Relaxed structures from a DFT study of these cases:
- atomic H on the Si-terminated Mo3Si(110) surface; 1.5 H atoms/nm²
- subsurface interstitial H under the Si-terminated Mo3Si(110) surface; 1.5 H atoms/nm²
- inward diffusion of H at the Si-terminated Mo3Si(110) surface; 1.5 H atoms/nm²
- outward diffusion of H at the Si-terminated Mo3Si(110) surface; 1.5 H atoms/nm²
- the transition state for diffusion of H into the Si-terminated Mo3Si(110) surface; 1.5 H atoms/nm²

They can include metastable forms, forms that only their symmetry keeps from distorting, and reference structures, such as a clean host or a free molecule. Many lattices were held, and may come from another functional. Learned potentials proposed many of the starting structures, and made any amorphous part.

A slab (1 H, 36 Mo and 16 Si atoms), relaxed in rev-vdW-DF2 with the first 16 atoms held:
53
Lattice="8.4742 0 0 -2.8247 7.9895 0 0 0 23.9" pbc="T T F"
Si 0 0 5.5
Si 4.237 0 5.5
Si -1.412 3.995 5.5
Si 2.825 3.995 5.5
Mo 6.356 1.498 6.365
Mo 0.706 2.497 6.365
Mo 0.706 5.493 6.365
Mo 3.531 6.491 6.365
Mo 2.119 0 7.23
Mo 3.531 1.997 7.23
Mo 4.943 3.995 7.23
Mo -2.119 5.992 7.23
Mo 7.768 0.499 8.095
Mo -0.706 3.495 8.095
Mo 2.119 4.494 8.095
Mo 2.119 7.49 8.095
Si 1.411 1.998 8.931
Si 5.652 1.997 8.931
Si 0.001 5.99 8.931
Si 4.236 5.993 8.933
Mo 3.512 0.512 9.833
Mo 3.55 3.483 9.832
Mo 6.336 4.508 9.83
Mo -2.1 7.476 9.831
Mo 6.352 0.002 10.665
Mo -0.704 1.995 10.668
Mo 0.709 3.994 10.668
Mo 2.116 5.995 10.665
Mo 2.114 1.501 11.552
Mo 4.945 2.495 11.553
Mo 4.941 5.494 11.554
Mo -0.704 6.491 11.553
Si 4.232 0.003 12.415
Si -1.411 3.994 12.409
Si 2.829 3.997 12.417
Si 5.648 7.985 12.417
Mo 6.435 1.433 13.272
Mo 0.625 2.553 13.267
Mo 0.793 5.439 13.272
Mo 3.451 6.547 13.273
Mo 3.539 2.012 14.116
Mo 4.946 3.998 14.113
Mo 6.353 5.988 14.113
Mo -0.718 7.976 14.116
Mo 7.834 0.445 15.089
Mo -0.797 3.56 15.064
Mo 2.192 4.451 15.089
Mo 2.071 7.524 15.103
H 3.332 0.639 15.463
Si 1.307 2.073 15.646
Si 5.753 1.961 15.651
Si 0.069 5.907 15.651
Si 4.186 6.029 15.651

A slab (1 H, 36 Mo and 16 Si atoms), relaxed in rev-vdW-DF2 with the first 16 atoms held:
53
Lattice="8.4742 0 0 -2.8247 7.9895 0 0 0 23.9" pbc="T T F"
Si 0 0 5.5
Si 4.237 0 5.5
Si -1.412 3.995 5.5
Si 2.825 3.995 5.5
Mo 6.356 1.498 6.365
Mo 0.706 2.497 6.365
Mo 0.706 5.493 6.365
Mo 3.531 6.491 6.365
Mo 2.119 0 7.23
Mo 3.531 1.997 7.23
Mo 4.943 3.995 7.23
Mo -2.119 5.992 7.23
Mo 7.768 0.499 8.095
Mo -0.706 3.495 8.095
Mo 2.119 4.494 8.095
Mo 2.119 7.49 8.095
Si 1.41 2.001 8.935
Si 5.65 1.996 8.933
Si 0.003 5.99 8.932
Si 4.236 5.992 8.932
Mo 3.514 0.512 9.831
Mo 3.549 3.48 9.831
Mo 6.336 4.506 9.833
Mo -2.098 7.477 9.833
Mo 6.354 0 10.666
Mo 7.767 1.996 10.66
Mo 0.702 3.995 10.672
Mo 2.119 5.992 10.668
Mo 4.934 5.495 11.55
Mo -0.697 6.486 11.55
Mo 2.115 1.5 11.554
Mo 4.944 2.494 11.556
Si 0.003 0.006 12.405
Si -1.407 3.987 12.427
Si 2.825 3.996 12.411
Si 1.404 7.989 12.421
Mo 6.443 1.446 13.271
Mo 0.628 2.545 13.265
Mo 0.778 5.429 13.284
Mo 3.444 6.56 13.272
Mo 3.541 1.983 14.121
Mo 4.945 3.996 14.109
Mo 6.335 6.005 14.07
Mo -0.713 7.988 14.133
Mo 2.254 4.419 15.027
Mo 7.839 0.462 15.079
Mo -0.829 3.582 15.104
Mo 2.064 7.521 15.108
Si 1.342 2.066 15.648
Si 0.06 5.955 15.647
Si 4.189 6.04 15.647
Si 5.716 1.956 15.659
H -0.616 4.758 16.618

A slab (1 H, 36 Mo and 16 Si atoms), relaxed in rev-vdW-DF2 with the first 16 atoms held:
53
Lattice="8.4742 0 0 -2.8247 7.9895 0 0 0 23.9" pbc="T T F"
Si 0 0 5.5
Si 4.237 0 5.5
Si -1.412 3.995 5.5
Si 2.825 3.995 5.5
Mo 6.356 1.498 6.365
Mo 0.706 2.497 6.365
Mo 0.706 5.493 6.365
Mo 3.531 6.491 6.365
Mo 2.119 0 7.23
Mo 3.531 1.997 7.23
Mo 4.943 3.995 7.23
Mo -2.119 5.992 7.23
Mo 7.768 0.499 8.095
Mo -0.706 3.495 8.095
Mo 2.119 4.494 8.095
Mo 2.119 7.49 8.095
Si 1.412 1.997 8.934
Si 5.651 1.996 8.932
Si 0.001 5.991 8.932
Si 4.238 5.992 8.931
Mo 3.513 0.512 9.835
Mo 3.551 3.486 9.833
Mo 6.338 4.506 9.833
Mo -2.103 7.475 9.833
Mo -0.707 1.998 10.668
Mo 0.706 3.995 10.668
Mo 2.122 5.989 10.658
Mo 3.535 7.988 10.658
Mo 2.115 1.501 11.555
Mo 4.948 2.498 11.552
Mo 4.932 5.501 11.56
Mo -0.706 6.486 11.552
Si 0.001 0 12.415
Si 2.825 3.993 12.415
Si 7.06 3.996 12.426
Si 1.424 7.981 12.402
Mo 6.415 1.422 13.27
Mo 0.622 2.556 13.27
Mo 0.797 5.462 13.27
Mo 3.452 6.547 13.259
Mo 3.539 1.99 14.116
Mo 4.943 3.994 14.12
Mo -2.118 5.991 14.121
Mo -0.697 7.984 14.115
Mo 7.846 0.451 15.06
Mo -0.766 3.538 15.086
Mo 2.191 4.436 15.06
Mo 1.97 7.595 15.191
Si 1.357 2.036 15.643
Si 4.142 6.059 15.643
Si 5.721 1.952 15.662
Si 0.066 5.94 15.662
H 1.975 7.592 16.92

A slab (1 H, 36 Mo and 16 Si atoms), relaxed in rev-vdW-DF2 with the first 16 atoms held:
53
Lattice="8.4742 0 0 -2.8247 7.9895 0 0 0 23.9" pbc="T T F"
Si 0 0 5.5
Si 4.237 0 5.5
Si -1.412 3.995 5.5
Si 2.825 3.995 5.5
Mo 6.356 1.498 6.365
Mo 0.706 2.497 6.365
Mo 0.706 5.493 6.365
Mo 3.531 6.491 6.365
Mo 2.119 0 7.23
Mo 3.531 1.997 7.23
Mo 4.943 3.995 7.23
Mo -2.119 5.992 7.23
Mo 7.768 0.499 8.095
Mo -0.706 3.495 8.095
Mo 2.119 4.494 8.095
Mo 2.119 7.49 8.095
Si 1.411 2 8.931
Si 5.651 1.997 8.932
Si 0.004 5.989 8.931
Si 4.234 5.994 8.932
Mo 3.511 0.514 9.83
Mo 3.551 3.482 9.832
Mo 6.334 4.511 9.833
Mo -2.097 7.476 9.828
Mo 6.355 -0.001 10.668
Mo 7.767 1.999 10.663
Mo 0.706 3.995 10.664
Mo 2.12 5.991 10.672
Mo -0.698 6.487 11.547
Mo 2.116 1.502 11.552
Mo 4.946 2.491 11.553
Mo 4.934 5.498 11.553
Si 0.015 0.015 12.386
Si 4.238 0.003 12.413
Si 2.828 3.991 12.415
Si 7.058 3.986 12.401
Mo 6.438 1.444 13.282
Mo 0.622 2.557 13.272
Mo 0.786 5.432 13.273
Mo 3.428 6.541 13.291
Mo 3.524 2 14.115
Mo 4.946 3.98 14.121
Mo -2.068 5.955 14.106
Mo -0.703 7.985 14.112
H 4.832 6.839 14.474
Mo 7.819 0.518 15.134
Mo -0.782 3.547 15.079
Mo 2.167 4.434 15.083
Mo 2.009 7.555 15.087
Si 1.352 2.041 15.654
Si 5.692 1.961 15.661
Si 0.062 5.948 15.658
Si 4.102 5.959 15.802

A slab (1 H, 36 Mo and 16 Si atoms), relaxed in rev-vdW-DF2 with the first 16 atoms held:
53
Lattice="8.4742 0 0 -2.8247 7.9895 0 0 0 23.9" pbc="T T F"
Si 0 0 5.5
Si 4.237 0 5.5
Si -1.412 3.995 5.5
Si 2.825 3.995 5.5
Mo 6.356 1.498 6.365
Mo 0.706 2.497 6.365
Mo 0.706 5.493 6.365
Mo 3.531 6.491 6.365
Mo 2.119 0 7.23
Mo 3.531 1.997 7.23
Mo 4.943 3.995 7.23
Mo -2.119 5.992 7.23
Mo 7.768 0.499 8.095
Mo -0.706 3.495 8.095
Mo 2.119 4.494 8.095
Mo 2.119 7.49 8.095
Si 1.41 1.998 8.933
Si 5.654 1.994 8.934
Si 0.004 5.989 8.934
Si 4.236 5.994 8.933
Mo 3.511 0.511 9.833
Mo 3.552 3.481 9.826
Mo 6.338 4.509 9.833
Mo -2.098 7.475 9.827
Mo 6.355 0 10.67
Mo -0.707 1.998 10.67
Mo 0.707 3.992 10.668
Mo 2.121 5.992 10.668
Mo 4.949 2.493 11.54
Mo 2.111 1.501 11.551
Mo 4.938 5.499 11.551
Mo -0.701 6.488 11.554
Si 4.237 0.003 12.418
Si 2.823 3.996 12.403
Si 7.058 3.994 12.418
Si -2.814 7.982 12.403
Mo 6.466 1.42 13.282
Mo 0.623 2.557 13.281
Mo 0.787 5.435 13.27
Mo 3.447 6.549 13.281
Mo 3.453 1.999 14.1
Mo 4.916 4.068 14.1
Mo -2.11 5.994 14.117
Mo -0.706 7.981 14.117
H 5.249 2.281 14.283
Mo 7.895 0.411 15.082
Mo -0.758 3.542 15.104
Mo 2.185 4.448 15.079
Mo 2.059 7.524 15.104
Si 1.346 2.04 15.663
Si 0.07 5.943 15.653
Si 4.176 6.042 15.663
Si 5.823 1.875 15.848

A slab (1 H, 36 Mo and 16 Si atoms), relaxed in rev-vdW-DF2 with the first 16 atoms held:
53
Lattice="8.4742 0 0 -2.8247 7.9895 0 0 0 23.9" pbc="T T F"
Si 0 0 5.5
Si 4.237 0 5.5
Si -1.412 3.995 5.5
Si 2.825 3.995 5.5
Mo 6.356 1.498 6.365
Mo 0.706 2.497 6.365
Mo 0.706 5.493 6.365
Mo 3.531 6.491 6.365
Mo 2.119 0 7.23
Mo 3.531 1.997 7.23
Mo 4.943 3.995 7.23
Mo -2.119 5.992 7.23
Mo 7.768 0.499 8.095
Mo -0.706 3.495 8.095
Mo 2.119 4.494 8.095
Mo 2.119 7.49 8.095
Si 1.411 1.997 8.934
Si 5.658 1.99 8.926
Si 0.001 5.992 8.934
Si 4.238 5.995 8.933
Mo 3.51 0.514 9.838
Mo 3.565 3.474 9.809
Mo 6.34 4.51 9.835
Mo -2.099 7.479 9.83
Mo 7.764 1.992 10.666
Mo 0.703 3.992 10.667
Mo 2.115 5.99 10.662
Mo 3.529 7.987 10.667
Mo 4.964 2.483 11.545
Mo 2.107 1.501 11.564
Mo 4.948 5.508 11.558
Mo -0.704 6.492 11.561
Si 2.905 4.001 12.298
Si 4.224 0.001 12.42
Si 7.055 4.004 12.423
Si 5.636 7.973 12.424
Mo 6.424 1.432 13.284
Mo 0.571 2.508 13.278
Mo 0.772 5.463 13.29
Mo 3.426 6.54 13.289
H 1.669 3.892 13.692
Mo 2.097 0.004 14.137
Mo 3.517 2.005 14.131
Mo 4.91 4 14.116
Mo 6.339 5.996 14.137
Mo 7.822 0.451 15.105
Mo -0.823 3.546 15.099
Mo 2.026 7.555 15.092
Mo 2.171 4.492 15.274
Si 5.69 1.965 15.656
Si 1.323 2.057 15.68
Si 0.044 5.955 15.673
Si 4.162 6.048 15.672

A slab (1 H, 36 Mo and 16 Si atoms), relaxed in rev-vdW-DF2 with the first 16 atoms held:
53
Lattice="8.4742 0 0 -2.8247 7.9895 0 0 0 23.9" pbc="T T F"
Si 0 0 5.5
Si 4.237 0 5.5
Si -1.412 3.995 5.5
Si 2.825 3.995 5.5
Mo 6.356 1.498 6.365
Mo 0.706 2.497 6.365
Mo 0.706 5.493 6.365
Mo 3.531 6.491 6.365
Mo 2.119 0 7.23
Mo 3.531 1.997 7.23
Mo 4.943 3.995 7.23
Mo -2.119 5.992 7.23
Mo 7.768 0.499 8.095
Mo -0.706 3.495 8.095
Mo 2.119 4.494 8.095
Mo 2.119 7.49 8.095
Si 1.423 1.997 8.927
Si 5.647 1.999 8.92
Si 0.001 5.992 8.933
Si 4.241 5.982 8.927
Mo 3.512 0.514 9.844
Mo 3.536 3.492 9.831
Mo 6.336 4.507 9.844
Mo -2.092 7.471 9.83
Mo -0.649 2.006 10.632
Mo 3.542 7.933 10.632
Mo 0.713 4.005 10.674
Mo 2.112 5.983 10.675
H 6.344 1.506 11.54
Mo 2.108 1.5 11.567
Mo 4.883 2.539 11.595
Mo 4.938 5.502 11.567
Mo -0.705 6.491 11.564
Si 4.219 0 12.443
Si -1.418 4.011 12.443
Si 2.809 4.005 12.445
Si -2.819 7.985 12.434
Mo 0.619 2.558 13.293
Mo 0.78 5.44 13.29
Mo 3.444 6.553 13.293
Mo 6.449 1.432 13.365
Mo 2.11 0.007 14.138
Mo 3.526 2.002 14.15
Mo 4.937 3.998 14.15
Mo 6.346 5.997 14.138
Mo -0.778 3.553 15.109
Mo 2.179 4.452 15.106
Mo 2.041 7.541 15.109
Mo 7.836 0.452 15.152
Si 5.698 1.964 15.712
Si 1.343 2.053 15.672
Si 0.057 5.953 15.668
Si 4.163 6.04 15.672

A slab (1 H, 36 Mo and 16 Si atoms), relaxed in rev-vdW-DF2 with the first 16 atoms held:
53
Lattice="8.4742 0 0 -2.8247 7.9895 0 0 0 23.9" pbc="T T F"
Si 0 0 5.5
Si 4.237 0 5.5
Si -1.412 3.995 5.5
Si 2.825 3.995 5.5
Mo 6.356 1.498 6.365
Mo 0.706 2.497 6.365
Mo 0.706 5.493 6.365
Mo 3.531 6.491 6.365
Mo 2.119 0 7.23
Mo 3.531 1.997 7.23
Mo 4.943 3.995 7.23
Mo -2.119 5.992 7.23
Mo 7.768 0.499 8.095
Mo -0.706 3.495 8.095
Mo 2.119 4.494 8.095
Mo 2.119 7.49 8.095
Si 1.414 2.014 8.934
Si 5.648 1.981 8.934
Si 0.013 5.996 8.931
Si 4.224 5.989 8.931
Mo 3.521 0.522 9.842
Mo 3.541 3.472 9.842
Mo 6.317 4.439 9.819
Mo -2.08 7.545 9.819
Mo -0.706 1.997 10.684
Mo 0.704 3.996 10.681
H -2.119 5.992 10.721
Mo 2.119 5.992 10.675
Mo 3.533 7.988 10.681
Mo 2.12 1.51 11.568
Mo 4.942 2.484 11.568
Mo 4.874 5.463 11.602
Mo -0.637 6.521 11.602
Si 0.001 0.007 12.447
Si 4.248 0.014 12.44
Si 2.814 3.981 12.44
Si 7.06 3.988 12.447
Mo 6.438 1.442 13.293
Mo 0.623 2.553 13.293
Mo 0.804 5.432 13.312
Mo 3.433 6.552 13.312
Mo 2.12 0.001 14.141
Mo 3.531 1.997 14.143
Mo 4.942 3.994 14.141
Mo -2.118 5.992 14.141
Mo 7.835 0.451 15.107
Mo -0.773 3.545 15.107
Mo 2.192 4.442 15.119
Mo 2.045 7.543 15.119
Si 1.347 2.042 15.672
Si 5.715 1.954 15.672
Si 0.06 5.949 15.68
Si 4.178 6.037 15.68

A slab (1 H, 36 Mo and 16 Si atoms), relaxed in rev-vdW-DF2 with the first 16 atoms held:
53
Lattice="8.4742 0 0 -2.8247 7.9895 0 0 0 23.9" pbc="T T F"
Si 0 0 5.5
Si 4.237 0 5.5
Si -1.412 3.995 5.5
Si 2.825 3.995 5.5
Mo 6.356 1.498 6.365
Mo 0.706 2.497 6.365
Mo 0.706 5.493 6.365
Mo 3.531 6.491 6.365
Mo 2.119 0 7.23
Mo 3.531 1.997 7.23
Mo 4.943 3.995 7.23
Mo -2.119 5.992 7.23
Mo 7.768 0.499 8.095
Mo -0.706 3.495 8.095
Mo 2.119 4.494 8.095
Mo 2.119 7.49 8.095
Si 1.424 2.015 8.905
Si 5.642 1.995 8.929
Si 0.012 5.983 8.933
Si 4.231 5.99 8.935
Mo 3.517 0.508 9.839
Mo 3.553 3.482 9.839
Mo 6.332 4.507 9.839
Mo -2.087 7.435 9.81
Mo 7.725 2.023 10.656
Mo 0.706 3.992 10.674
Mo 2.119 5.985 10.677
Mo 3.52 7.982 10.678
H 0.562 0.801 11.022
Mo 2.148 1.512 11.583
Mo 4.95 2.488 11.563
Mo 4.934 5.485 11.572
Mo -0.7 6.47 11.568
Si 2.822 3.986 12.433
Si 7.051 3.988 12.433
Si 1.41 7.977 12.435
Si 5.601 7.904 12.559
Mo 6.429 1.425 13.294
Mo 0.611 2.548 13.297
Mo 0.779 5.417 13.292
Mo 3.427 6.521 13.298
Mo 3.519 1.981 14.134
Mo 4.933 3.974 14.135
Mo -0.712 7.967 14.14
Mo 6.359 5.956 14.161
Mo 7.813 0.44 15.129
Mo -0.777 3.524 15.111
Mo 2.175 4.425 15.109
Mo 2.04 7.525 15.107
Si 5.698 1.941 15.669
Si 1.341 2.018 15.67
Si 0.066 5.93 15.676
Si 4.163 6.016 15.674

A slab (1 H, 36 Mo and 16 Si atoms), relaxed in rev-vdW-DF2 with the first 16 atoms held:
53
Lattice="8.4742 0 0 -2.8247 7.9895 0 0 0 23.9" pbc="T T F"
Si 0 0 5.5
Si 4.237 0 5.5
Si -1.412 3.995 5.5
Si 2.825 3.995 5.5
Mo 6.356 1.498 6.365
Mo 0.706 2.497 6.365
Mo 0.706 5.493 6.365
Mo 3.531 6.491 6.365
Mo 2.119 0 7.23
Mo 3.531 1.997 7.23
Mo 4.943 3.995 7.23
Mo -2.119 5.992 7.23
Mo 7.768 0.499 8.095
Mo -0.706 3.495 8.095
Mo 2.119 4.494 8.095
Mo 2.119 7.49 8.095
Si 1.386 2.016 8.928
Si 5.651 1.998 8.936
Si 0 5.99 8.936
Si 4.242 5.989 8.928
Mo 3.456 0.552 9.796
Mo 3.549 3.482 9.838
Mo 6.335 4.509 9.839
Mo -2.1 7.478 9.838
Mo -0.707 2.008 10.679
Mo 0.696 3.993 10.679
Mo 2.141 5.935 10.654
Mo 3.592 7.987 10.653
H 1.796 7.718 10.883
Mo 2.106 1.507 11.572
Mo 4.935 2.496 11.572
Mo 4.941 5.494 11.571
Mo -0.709 6.499 11.572
Si 8.47 0.004 12.436
Si 2.819 3.997 12.436
Si 7.052 4.002 12.433
Si 4.187 0.035 12.61
Mo 6.42 1.439 13.289
Mo 0.612 2.563 13.291
Mo 0.783 5.452 13.289
Mo 3.437 6.558 13.294
Mo 4.933 4.004 14.134
Mo 6.344 5.999 14.134
Mo 2.079 0.019 14.172
Mo 3.501 2.028 14.172
Mo 7.816 0.462 15.111
Mo -0.785 3.553 15.106
Mo 2.171 4.463 15.111
Mo 2.058 7.534 15.148
Si 5.703 1.964 15.671
Si 1.318 2.066 15.684
Si 0.051 5.955 15.671
Si 4.169 6.041 15.667

A slab (1 H, 36 Mo and 16 Si atoms), relaxed in rev-vdW-DF2 with the first 16 atoms held:
53
Lattice="8.4742 0 0 -2.8247 7.9895 0 0 0 23.9" pbc="T T F"
Si 0 0 5.5
Si 4.237 0 5.5
Si -1.412 3.995 5.5
Si 2.825 3.995 5.5
Mo 6.356 1.498 6.365
Mo 0.706 2.497 6.365
Mo 0.706 5.493 6.365
Mo 3.531 6.491 6.365
Mo 2.119 0 7.23
Mo 3.531 1.997 7.23
Mo 4.943 3.995 7.23
Mo -2.119 5.992 7.23
Mo 7.768 0.499 8.095
Mo -0.706 3.495 8.095
Mo 2.119 4.494 8.095
Mo 2.119 7.49 8.095
Si 1.411 1.998 8.932
Si 5.651 1.996 8.932
Si 0.003 5.99 8.934
Si 4.234 5.994 8.933
Mo 3.511 0.513 9.831
Mo 3.551 3.482 9.831
Mo 6.337 4.507 9.829
Mo -2.1 7.477 9.829
Mo 6.356 0.003 10.666
Mo -0.706 1.998 10.664
Mo 0.706 3.991 10.666
Mo 2.119 5.992 10.669
Mo 2.117 1.499 11.559
Mo 4.945 2.496 11.558
Mo 4.943 5.498 11.55
Mo -0.705 6.487 11.551
Si 0.005 0.005 12.414
Si 4.237 0.006 12.411
Si 2.826 3.99 12.411
Si 7.057 3.99 12.414
Mo 6.443 1.446 13.278
Mo 0.619 2.549 13.278
Mo 0.755 5.405 13.259
Mo 3.483 6.58 13.26
Mo 3.531 1.997 14.116
Mo 4.946 3.998 14.115
Mo -2.118 5.992 14.113
Mo -0.707 7.987 14.115
H 2.118 5.993 14.367
Mo 7.831 0.45 15.095
Mo -0.769 3.545 15.095
Mo 2.236 4.343 15.12
Mo 2.002 7.642 15.123
Si 1.341 2.011 15.662
Si 5.721 1.983 15.662
Si 0.04 5.947 15.67
Si 4.199 6.039 15.671

A slab (1 H, 36 Mo and 16 Si atoms), relaxed in rev-vdW-DF2 with the first 16 atoms held:
53
Lattice="8.4742 0 0 -2.8247 7.9895 0 0 0 23.9" pbc="T T F"
Si 0 0 5.5
Si 4.237 0 5.5
Si -1.412 3.995 5.5
Si 2.825 3.995 5.5
Mo 6.356 1.498 6.365
Mo 0.706 2.497 6.365
Mo 0.706 5.493 6.365
Mo 3.531 6.491 6.365
Mo 2.119 0 7.23
Mo 3.531 1.997 7.23
Mo 4.943 3.995 7.23
Mo -2.119 5.992 7.23
Mo 7.768 0.499 8.095
Mo -0.706 3.495 8.095
Mo 2.119 4.494 8.095
Mo 2.119 7.49 8.095
Si 1.409 1.999 8.933
Si 5.651 1.996 8.932
Si 0.003 5.99 8.935
Si 4.233 5.995 8.931
Mo 3.512 0.513 9.829
Mo 3.55 3.482 9.827
Mo 6.337 4.509 9.828
Mo -2.096 7.475 9.833
Mo 6.354 0.001 10.663
Mo -0.706 1.997 10.663
Mo 0.705 3.997 10.677
Mo 2.114 5.995 10.675
Mo 2.117 1.503 11.55
Mo 4.935 5.494 11.543
Mo 4.943 2.498 11.554
Mo -0.691 6.48 11.557
Si -0.002 0.009 12.396
Si -1.408 3.993 12.413
Si 2.811 4.005 12.411
Si 1.409 7.985 12.414
Mo 6.443 1.442 13.266
Mo 0.622 2.548 13.277
Mo 0.771 5.435 13.327
Mo 3.457 6.564 13.263
Mo 2.096 0.016 14.1
Mo 3.541 1.98 14.096
Mo 4.956 3.992 14.098
Mo 6.328 6.003 14.063
Mo 7.83 0.456 15.088
Mo -0.763 3.564 15.087
Mo 2.343 4.309 15.052
H 1.377 5.876 15.125
Mo 2.042 7.594 15.08
Si 5.737 1.977 15.646
Si 4.193 6.047 15.645
Si 1.346 2.027 15.66
Si -0.212 6.041 15.786

A slab (1 H, 36 Mo and 16 Si atoms), relaxed in rev-vdW-DF2 with the first 16 atoms held:
53
Lattice="8.4742 0 0 -2.8247 7.9895 0 0 0 23.9" pbc="T T F"
Si 0 0 5.5
Si 4.237 0 5.5
Si -1.412 3.995 5.5
Si 2.825 3.995 5.5
Mo 6.356 1.498 6.365
Mo 0.706 2.497 6.365
Mo 0.706 5.493 6.365
Mo 3.531 6.491 6.365
Mo 2.119 0 7.23
Mo 3.531 1.997 7.23
Mo 4.943 3.995 7.23
Mo -2.119 5.992 7.23
Mo 7.768 0.499 8.095
Mo -0.706 3.495 8.095
Mo 2.119 4.494 8.095
Mo 2.119 7.49 8.095
Si 1.411 1.999 8.933
Si 5.652 1.995 8.932
Si 0.002 5.991 8.932
Si 4.236 5.993 8.932
Mo 3.512 0.513 9.834
Mo 3.551 3.481 9.832
Mo 6.336 4.508 9.832
Mo -2.097 7.476 9.83
Mo -0.706 1.998 10.669
Mo 0.708 3.997 10.667
Mo 2.119 5.992 10.669
Mo 3.531 7.988 10.667
Mo 2.115 1.502 11.554
Mo 4.947 2.494 11.553
Mo 4.938 5.498 11.55
Mo -0.699 6.487 11.551
Si 0.003 0.01 12.405
Si 4.229 -0.001 12.421
Si 2.83 3.993 12.415
Si 7.061 3.991 12.411
Mo 6.434 1.433 13.271
Mo 0.628 2.562 13.278
Mo 0.792 5.434 13.279
Mo 3.445 6.55 13.275
Mo 2.112 0.006 14.119
Mo 3.528 1.996 14.124
Mo 4.943 3.986 14.107
Mo 6.337 5.997 14.076
Mo 7.836 0.456 15.078
Mo -0.782 3.534 15.087
Mo 2.204 4.46 15.108
Mo 2.053 7.522 15.107
Si -0.034 5.942 15.616
Si 4.235 6.031 15.631
Si 5.702 1.943 15.652
Si 1.354 2.048 15.656
H 1.644 5.98 16.28

A slab (1 H, 36 Mo and 16 Si atoms), relaxed in rev-vdW-DF2 with the first 16 atoms held:
53
Lattice="8.4742 0 0 -2.8247 7.9895 0 0 0 23.9" pbc="T T F"
Si 0 0 5.5
Si 4.237 0 5.5
Si -1.412 3.995 5.5
Si 2.825 3.995 5.5
Mo 6.356 1.498 6.365
Mo 0.706 2.497 6.365
Mo 0.706 5.493 6.365
Mo 3.531 6.491 6.365
Mo 2.119 0 7.23
Mo 3.531 1.997 7.23
Mo 4.943 3.995 7.23
Mo -2.119 5.992 7.23
Mo 7.768 0.499 8.095
Mo -0.706 3.495 8.095
Mo 2.119 4.494 8.095
Mo 2.119 7.49 8.095
Si 1.415 2 8.936
Si 5.654 1.998 8.938
Si 0.011 5.984 8.927
Si 4.234 5.99 8.938
Mo 3.532 0.518 9.833
Mo 3.555 3.489 9.833
Mo 6.338 4.5 9.841
Mo -2.099 7.449 9.778
Mo 6.363 0.004 10.687
Mo 7.763 2.001 10.686
Mo 0.713 3.995 10.672
Mo 2.124 5.991 10.674
H 1.263 0.023 11.414
Mo 2.15 1.567 11.574
Mo 4.947 2.505 11.564
Mo 4.939 5.501 11.567
Mo -0.656 6.436 11.553
Si 4.227 0.01 12.432
Si 2.834 4.021 12.436
Si 7.049 3.999 12.434
Si 8.356 0.001 12.554
Mo 6.398 1.466 13.312
Mo 0.616 2.563 13.292
Mo 0.787 5.429 13.306
Mo 3.421 6.549 13.299
Mo 2.108 0.009 14.142
Mo 3.517 2.013 14.14
Mo 4.927 4.007 14.145
Mo 6.345 6.007 14.129
Mo 7.797 0.474 15.137
Mo -0.788 3.552 15.098
Mo 2.179 4.447 15.118
Mo 2.03 7.547 15.108
Si 1.329 2.046 15.671
Si 5.683 1.972 15.69
Si 0.045 5.956 15.674
Si 4.161 6.05 15.673

A slab (1 H, 36 Mo and 16 Si atoms), relaxed in rev-vdW-DF2 with the first 16 atoms held:
53
Lattice="8.4742 0 0 -2.8247 7.9895 0 0 0 23.9" pbc="T T F"
Si 0 0 5.5
Si 4.237 0 5.5
Si -1.412 3.995 5.5
Si 2.825 3.995 5.5
Mo 6.356 1.498 6.365
Mo 0.706 2.497 6.365
Mo 0.706 5.493 6.365
Mo 3.531 6.491 6.365
Mo 2.119 0 7.23
Mo 3.531 1.997 7.23
Mo 4.943 3.995 7.23
Mo -2.119 5.992 7.23
Mo 7.768 0.499 8.095
Mo -0.706 3.495 8.095
Mo 2.119 4.494 8.095
Mo 2.119 7.49 8.095
Si 1.411 1.999 8.926
Si 5.651 2 8.93
Si 0.005 5.989 8.923
Si 4.237 5.992 8.932
Mo 3.517 0.514 9.833
Mo 3.552 3.486 9.83
Mo 6.338 4.508 9.834
Mo -2.102 7.476 9.83
Mo 6.345 0.002 10.657
Mo 7.763 1.997 10.673
Mo 0.707 3.99 10.67
Mo 2.122 5.986 10.667
Mo 2.122 1.551 11.535
Mo -0.685 6.445 11.523
Mo 4.95 2.502 11.555
Mo 4.935 5.496 11.559
H 1.771 0.004 12.437
Si 4.274 0.006 12.427
Si 2.832 4.003 12.426
Si 7.056 3.993 12.425
Si 5.531 7.976 12.428
Mo 6.422 1.453 13.292
Mo 0.622 2.564 13.285
Mo 0.789 5.43 13.287
Mo 3.435 6.54 13.292
Mo 3.533 2.001 14.13
Mo 4.941 3.998 14.129
Mo 6.355 5.987 14.133
Mo -0.692 7.985 14.186
Mo 7.821 0.457 15.099
Mo -0.779 3.538 15.098
Mo 2.19 4.447 15.103
Mo 2.06 7.533 15.115
Si 1.343 2.049 15.666
Si 5.704 1.956 15.671
Si 0.072 5.931 15.673
Si 4.177 6.036 15.665
